Relaxed structures from a DFT study of BF3 adsorbed on fluorinated monoclinic HfO2(001), with 7.6 bridging F per nm²

They can include metastable forms and reference structures, such as a clean host or a free molecule. Learned potentials proposed many of the starting structures, and made any amorphous part.

A slab (BF19Hf32O56), relaxed in r2SCAN+rVV10 with the first 28 atoms held:
108
Lattice="10.179 0 0 0 10.3684 0 0 0 27" pbc="T T F"
F 4.031 1.17 5
F 9.121 1.17 5
F 4.032 6.354 5
F 9.121 6.354 5
O 4.256 3.743 5.235
O 9.346 3.743 5.235
O 4.256 8.927 5.235
O 9.346 8.927 5.235
F 1.398 0.967 5.609
F 6.487 0.967 5.609
F 1.398 6.151 5.609
F 6.488 6.151 5.609
Hf 3.034 4.912 6.149
Hf 8.123 4.912 6.149
Hf 3.034 10.096 6.149
Hf 8.123 10.096 6.149
Hf 0.001 2.387 6.374
Hf 5.09 2.387 6.374
Hf 0.001 7.572 6.374
Hf 5.09 7.572 6.374
O 1.676 3.53 6.748
O 6.765 3.53 6.748
O 1.676 8.714 6.748
O 6.765 8.714 6.748
O 3.606 1.24 7.465
O 8.695 1.24 7.466
O 3.606 6.424 7.466
O 8.695 6.424 7.465
O 4.038 3.888 7.765
O 9.128 3.888 7.765
O 4.036 9.074 7.772
O 9.131 9.077 7.771
O 0.85 1.6 8.274
O 5.936 1.608 8.272
O 0.85 6.786 8.266
O 5.938 6.792 8.27
Hf 2.462 2.775 8.662
Hf 7.554 2.77 8.663
Hf 2.456 7.964 8.67
Hf 7.552 7.962 8.663
Hf 4.709 0.223 9.113
Hf 9.805 0.223 9.129
Hf 4.703 5.41 9.109
Hf 9.796 5.406 9.105
O 1.268 4.215 9.447
O 6.364 4.221 9.434
O 6.381 9.431 9.426
O 1.278 9.411 9.463
O 8.231 6.504 10.044
O 3.136 1.327 10.063
O 8.225 1.325 10.078
O 3.136 6.513 10.054
O 3.613 3.844 10.33
O 8.709 3.835 10.336
O 3.624 9.04 10.35
O 8.715 9.027 10.342
O 0.395 6.125 10.949
O 0.38 0.936 10.993
O 5.471 0.923 10.969
O 5.467 6.105 10.955
Hf 2.049 4.935 11.282
Hf 7.143 4.946 11.264
Hf 2.075 10.143 11.321
Hf 7.144 10.13 11.282
Hf 4.271 2.387 11.727
Hf 4.3 7.593 11.728
Hf 9.413 7.585 11.72
Hf 9.362 2.397 11.757
O 5.999 8.654 12.032
O 0.805 3.547 12.126
O 5.926 3.528 12.099
O 0.857 8.737 12.121
O 2.695 6.482 12.629
O 7.839 6.463 12.614
O 2.698 1.301 12.666
O 7.77 1.285 12.709
O 3.15 3.945 12.896
O 8.226 3.948 12.896
O 8.291 9.135 12.922
O 3.2 9.151 12.958
O 5.019 1.718 13.637
O 5.049 6.858 13.621
O 10.076 1.684 13.737
O 10.158 6.868 13.661
Hf 1.674 2.744 14.018
Hf 6.674 2.842 13.997
Hf 6.795 7.858 13.963
Hf 1.692 7.973 14.014
Hf 8.862 5.412 14.239
Hf 3.691 5.468 14.228
Hf 8.778 0.207 14.273
Hf 3.769 0.282 14.401
F 5.454 9.297 14.54
F 5.512 4.466 14.552
F 0.289 9.445 14.727
F 0.391 4.273 14.754
O 7.285 1.193 15.223
O 2.402 1.385 15.199
O 7.576 6.494 15.156
O 2.466 6.601 15.177
F 8.031 3.808 15.326
F 2.863 3.933 15.357
F 2.753 9.143 15.428
F 7.888 9.065 15.386
F 5.088 0.615 16.157
F 5.909 2.702 16.16
B 6.349 1.35 16.344
F 6.854 1.074 17.546
